Relaxed surfaces of MnCo6Al5 (Cmmm)

Miller indices refer to the conventional cell with roughly a = 4.0 Å, b = 12.1 Å, c = 5.7 Å. A slab's termination, or an adsorbate's site, needn't be the most stable one. Unless it was free, the lattice is the bulk crystal's, which may come from another functional.

A (010) slab (20 Al, 24 Co and 4 Mn atoms), relaxed in r2SCAN:
48
Lattice="4.0365 0 0 0 11.2085 0 0 0 24.3937" pbc="T T F"
Co 0 1.404 7.149
Al 2.018 2.802 7.102
Co 0 4.2 7.149
Co 0 7.009 7.149
Al 2.018 8.406 7.102
Co 0 9.804 7.149
Al 2.018 0 7.211
Al 2.018 5.604 7.211
Mn 0 0 9.132
Mn 0 5.604 9.132
Co 2.018 1.419 9.199
Al 0 2.802 9.154
Co 2.018 4.185 9.199
Co 2.018 7.023 9.199
Al 0 8.406 9.154
Co 2.018 9.79 9.199
Al 2.018 0 11.18
Co 0 1.402 11.184
Al 2.018 2.802 11.211
Co 0 4.202 11.184
Al 2.018 5.604 11.18
Co 0 7.006 11.184
Al 2.018 8.406 11.211
Co 0 9.807 11.184
Al 0 0 13.214
Co 2.018 1.402 13.21
Al 0 2.802 13.183
Co 2.018 4.202 13.21
Al 0 5.604 13.214
Co 2.018 7.006 13.21
Al 0 8.406 13.183
Co 2.018 9.807 13.21
Co 0 1.419 15.195
Al 2.018 2.802 15.24
Co 0 4.185 15.195
Co 0 7.023 15.195
Al 2.018 8.406 15.24
Co 0 9.79 15.195
Mn 2.018 0 15.262
Mn 2.018 5.604 15.262
Al 0 0 17.183
Co 2.018 1.404 17.244
Co 2.018 4.2 17.244
Al 0 5.604 17.183
Co 2.018 7.009 17.244
Co 2.018 9.804 17.244
Al 0 2.802 17.292
Al 0 8.406 17.292

A (110) slab (30 Al, 36 Co and 6 Mn atoms), relaxed in r2SCAN with the first 32 atoms held:
72
Lattice="6.3886 0 0 0 11.2085 0 0 0 25.1294" pbc="T T F"
Co 3.191 1.402 10.33
Co 3.191 4.202 10.33
Co 3.191 7.006 10.33
Co 3.191 9.806 10.33
Mn 5.113 0 10.97
Al 5.113 2.802 10.97
Mn 5.113 5.604 10.97
Al 5.113 8.406 10.97
Co 0.647 1.402 11.61
Co 0.647 4.202 11.61
Co 0.647 7.006 11.61
Co 0.647 9.806 11.61
Al 2.553 2.802 12.245
Al 2.553 8.406 12.245
Al 2.577 0 12.252
Al 2.577 5.604 12.252
Co 4.476 1.415 12.885
Co 4.476 4.189 12.885
Co 4.476 7.02 12.885
Co 4.476 9.793 12.885
Al 6.375 0 13.517
Al 0.01 2.802 13.525
Al 6.375 5.604 13.517
Al 0.01 8.406 13.525
Co 1.916 1.402 14.16
Co 1.916 4.202 14.16
Co 1.916 7.006 14.16
Co 1.916 9.806 14.16
Mn 3.838 0 14.8
Al 3.838 2.802 14.8
Mn 3.838 5.604 14.8
Al 3.838 8.406 14.8
Mn 0.032 0 7.131
Mn 0.032 5.604 7.131
Al 0.104 2.802 7.184
Al 0.104 8.406 7.184
Co 1.927 1.4 7.77
Co 1.927 4.204 7.77
Co 1.927 7.004 7.77
Co 1.927 9.809 7.77
Al 3.824 0 8.443
Al 3.818 2.802 8.394
Al 3.824 5.604 8.443
Al 3.818 8.406 8.394
Co 5.72 1.42 9.033
Co 5.72 4.184 9.033
Co 5.72 7.024 9.033
Co 5.72 9.789 9.033
Al 1.258 0 9.68
Al 1.29 2.802 9.692
Al 1.258 5.604 9.68
Al 1.29 8.406 9.692
Co 5.761 1.414 15.419
Co 5.761 4.19 15.419
Co 5.761 7.019 15.419
Co 5.761 9.794 15.419
Al 1.303 0 15.994
Al 1.292 2.802 16.04
Al 1.303 5.604 15.994
Al 1.292 8.406 16.04
Co 3.171 1.386 16.827
Co 3.171 4.218 16.827
Co 3.171 6.99 16.827
Co 3.171 9.822 16.827
Al 5.202 0 17.332
Al 5.202 5.604 17.332
Al 5.212 2.802 17.381
Al 5.212 8.406 17.381
Co 0.891 1.344 17.963
Co 0.891 4.26 17.963
Co 0.891 6.948 17.963
Co 0.891 9.864 17.963

A (131) slab (50 Al, 60 Co and 10 Mn atoms), relaxed in r2SCAN:
120
Lattice="8.5674 0 0 -2.862 12.5799 0 0 0 27.0263" pbc="T T F"
Mn 2.861 6.236 7.155
Al 5.699 6.198 7.246
Al 0.003 6.172 7.278
Co 1.429 4.338 7.811
Co 4.304 4.362 7.815
Co 7.119 4.36 7.796
Co -1.402 10.978 7.842
Co 1.402 10.952 7.825
Co 4.274 10.976 7.825
Al 0.019 2.448 8.397
Al 2.861 2.462 8.353
Al 5.691 2.456 8.359
Al -0.015 8.878 8.366
Al 2.856 8.896 8.41
Al 5.72 8.885 8.373
Co 4.277 0.487 8.927
Co 1.491 0.503 8.994
Co 7.094 0.52 8.97
Co -1.432 6.966 9.024
Co 1.424 6.977 9.02
Co 4.288 6.979 9.019
Mn -0.004 4.988 9.675
Al 2.848 5.012 9.661
Al 5.725 4.985 9.709
Al 0.025 11.247 9.822
Mn 2.841 11.26 9.764
Al 5.689 11.278 9.79
Co 1.44 3.102 10.313
Co 4.272 3.09 10.305
Co 7.143 3.07 10.293
Co -1.431 9.388 10.35
Co 1.414 9.36 10.357
Co 4.297 9.385 10.357
Al 0.011 1.191 10.918
Al 2.856 1.2 10.929
Al 5.711 1.186 10.923
Al -0.001 7.487 10.968
Al 2.864 7.496 10.972
Al 5.705 7.5 10.964
Co 1.441 5.596 11.591
Co 4.276 5.604 11.594
Co 7.138 5.613 11.6
Co -1.435 11.894 11.638
Co 4.289 11.89 11.65
Co 1.425 11.897 11.658
Al -0.011 3.703 12.202
Al 2.873 3.688 12.233
Mn 5.714 3.69 12.21
Mn -0.002 9.981 12.274
Al 2.845 9.985 12.26
Al 5.726 9.975 12.29
Co 1.426 1.798 12.838
Co 4.292 1.782 12.838
Co 7.149 1.795 12.845
Co -1.426 8.072 12.891
Co 1.432 8.081 12.898
Co 4.283 8.084 12.894
Al 0.011 6.189 13.512
Al 2.851 6.198 13.514
Al 5.715 6.193 13.513
Al 0 12.483 13.513
Al 2.863 12.481 13.518
Al 5.705 12.486 13.508
Co 1.43 4.306 14.129
Co 4.288 4.315 14.135
Co 7.147 4.303 14.133
Co -1.429 10.605 14.188
Co 1.436 10.589 14.189
Co 4.281 10.592 14.181
Al 5.704 2.412 14.737
Al 0.017 2.401 14.766
Mn 2.864 2.406 14.752
Al -0.011 8.699 14.794
Al 2.873 8.684 14.824
Mn 5.716 8.697 14.816
Co 1.437 0.489 15.368
Co 4.298 0.492 15.388
Co 7.14 0.497 15.377
Co -1.414 6.783 15.432
Co 1.421 6.791 15.436
Co 4.291 6.773 15.426
Al -0.002 4.891 16.054
Al 2.864 4.9 16.058
Al 5.725 4.887 16.062
Al 0.006 11.186 16.097
Al 2.851 11.196 16.109
Al 5.718 11.201 16.103
Co 1.448 3.027 16.669
Co 4.293 2.999 16.677
Co 7.133 3.001 16.669
Co -1.41 9.297 16.721
Co 1.422 9.285 16.714
Co 4.286 9.317 16.734
Al 2.836 1.139 17.204
Al 5.74 1.108 17.238
Mn 0.021 1.126 17.261
Al 5.705 7.401 17.317
Al 0.014 7.375 17.366
Mn 2.866 7.399 17.352
Co 1.438 5.41 18.006
Co 4.294 5.421 18.003
Co 7.141 5.408 18.007
Co 1.369 11.884 18.032
Co -1.415 11.9 18.099
Co 4.337 11.866 18.056
Al 0.006 3.491 18.616
Al 2.843 9.939 18.63
Al 2.877 3.509 18.66
Al 5.71 3.501 18.653
Al 0.001 9.925 18.673
Al 5.739 9.931 18.667
Co 1.459 1.435 19.2
Co 4.26 1.409 19.184
Co 7.16 1.41 19.201
Co -1.442 8.025 19.211
Co 1.433 8.049 19.215
Co 4.31 8.026 19.23
Al 2.859 6.215 19.748
Al 5.73 6.189 19.781
Mn 0.002 6.151 19.872

A (112) slab (50 Al, 60 Co and 10 Mn atoms), relaxed in r2SCAN with the first 40 atoms held:
120
Lattice="6.3886 0 0 -1.2877 18.9818 0 0 0 24.8469" pbc="T T F"
Mn 5.113 0.218 10.911
Co 5.751 2.6 10.923
Al 0 4.964 10.911
Co 0.638 7.328 10.9
Mn 1.275 9.709 10.911
Co 1.913 12.09 10.923
Al 2.55 14.455 10.911
Co 3.188 16.819 10.9
Co 3.191 1.563 11.665
Al 3.829 3.935 11.664
Co 4.466 6.307 11.663
Al 5.127 8.674 11.668
Co -0.647 11.054 11.665
Al -0.01 13.426 11.664
Co 0.628 15.798 11.663
Al 1.289 18.165 11.668
Co 0.647 0.53 12.421
Al 1.285 2.902 12.42
Co 1.922 5.274 12.419
Al 2.537 7.654 12.415
Co 3.197 10.021 12.421
Al 3.835 12.393 12.42
Co 4.473 14.765 12.419
Al 5.087 17.144 12.415
Al 5.113 1.873 13.173
Co 5.751 4.237 13.161
Mn 0 6.618 13.173
Co 0.638 9 13.184
Al 1.275 11.364 13.173
Co 1.913 13.728 13.161
Mn 2.55 16.109 13.173
Co 3.188 18.491 13.184
Al 2.553 0.844 13.925
Co 3.191 3.216 13.924
Al 3.852 5.583 13.93
Co 4.466 7.963 13.926
Al 5.104 10.335 13.925
Co -0.647 12.707 13.924
Al 0.014 15.074 13.93
Co 0.628 17.454 13.926
Al 3.789 0.426 7.129
Al -0.049 9.917 7.129
Co 4.329 2.798 7.243
Al 5.136 5.128 7.157
Co 0.491 12.289 7.243
Al 1.298 14.619 7.157
Co 5.594 7.524 7.274
Co 1.756 17.015 7.274
Co 1.972 1.935 7.846
Al 3.769 9.102 7.833
Co 4.522 11.426 7.846
Al -0.07 18.593 7.833
Al 2.464 4.333 7.863
Co 3.274 6.681 7.866
Al 5.015 13.824 7.863
Co -0.564 16.172 7.866
Co 5.73 0.947 8.575
Mn 0.006 3.29 8.593
Co 0.628 5.719 8.619
Al 1.296 8.047 8.604
Co 1.892 10.438 8.575
Mn 2.557 12.781 8.593
Co 3.179 15.21 8.619
Al 3.846 17.538 8.604
Co 4.459 4.63 9.423
Co 5.732 9.366 9.417
Co 0.62 14.121 9.423
Co 1.894 18.857 9.417
Al 3.835 2.237 9.458
Al 5.106 6.994 9.491
Al -0.003 11.728 9.458
Al 1.268 16.485 9.491
Al 1.246 1.25 10.117
Al 2.546 5.99 10.141
Co 3.198 8.357 10.148
Al 3.797 10.741 10.117
Al 5.096 15.481 10.141
Co -0.64 17.848 10.148
Co 1.915 3.623 10.168
Co 4.466 13.114 10.168
Co 0.645 2.189 14.682
Al 1.265 4.573 14.688
Co 1.923 6.933 14.685
Al 2.571 9.309 14.682
Co 3.196 11.68 14.682
Al 3.816 14.064 14.688
Co 4.473 16.424 14.685
Al -1.267 18.8 14.682
Co 4.473 1.175 15.405
Mn 5.129 3.553 15.44
Co 5.751 5.943 15.419
Al 0.006 8.299 15.403
Co 0.635 10.666 15.405
Mn 1.291 13.044 15.44
Co 1.913 15.434 15.419
Al 2.556 17.79 15.403
Al 2.561 2.496 16.183
Al 3.811 7.249 16.209
Al 5.111 11.987 16.183
Al -0.027 16.74 16.209
Co 1.896 0.113 16.255
Co 3.18 4.833 16.273
Co 4.447 9.604 16.255
Co -0.658 14.324 16.273
Co 1.926 8.639 16.928
Co 4.476 18.13 16.928
Al -0.02 1.513 16.969
Co 0.655 3.879 16.96
Al 1.314 6.247 16.976
Al 2.53 11.004 16.969
Co 3.205 13.37 16.96
Al 3.864 15.738 16.976
Co 4.481 2.998 17.628
Al 5.155 5.286 17.647
Co 5.792 7.649 17.621
Co 0.643 12.489 17.628
Al 1.317 14.777 17.647
Co 1.954 17.14 17.621
Mn 3.884 0.549 17.679
Mn 0.045 10.04 17.679
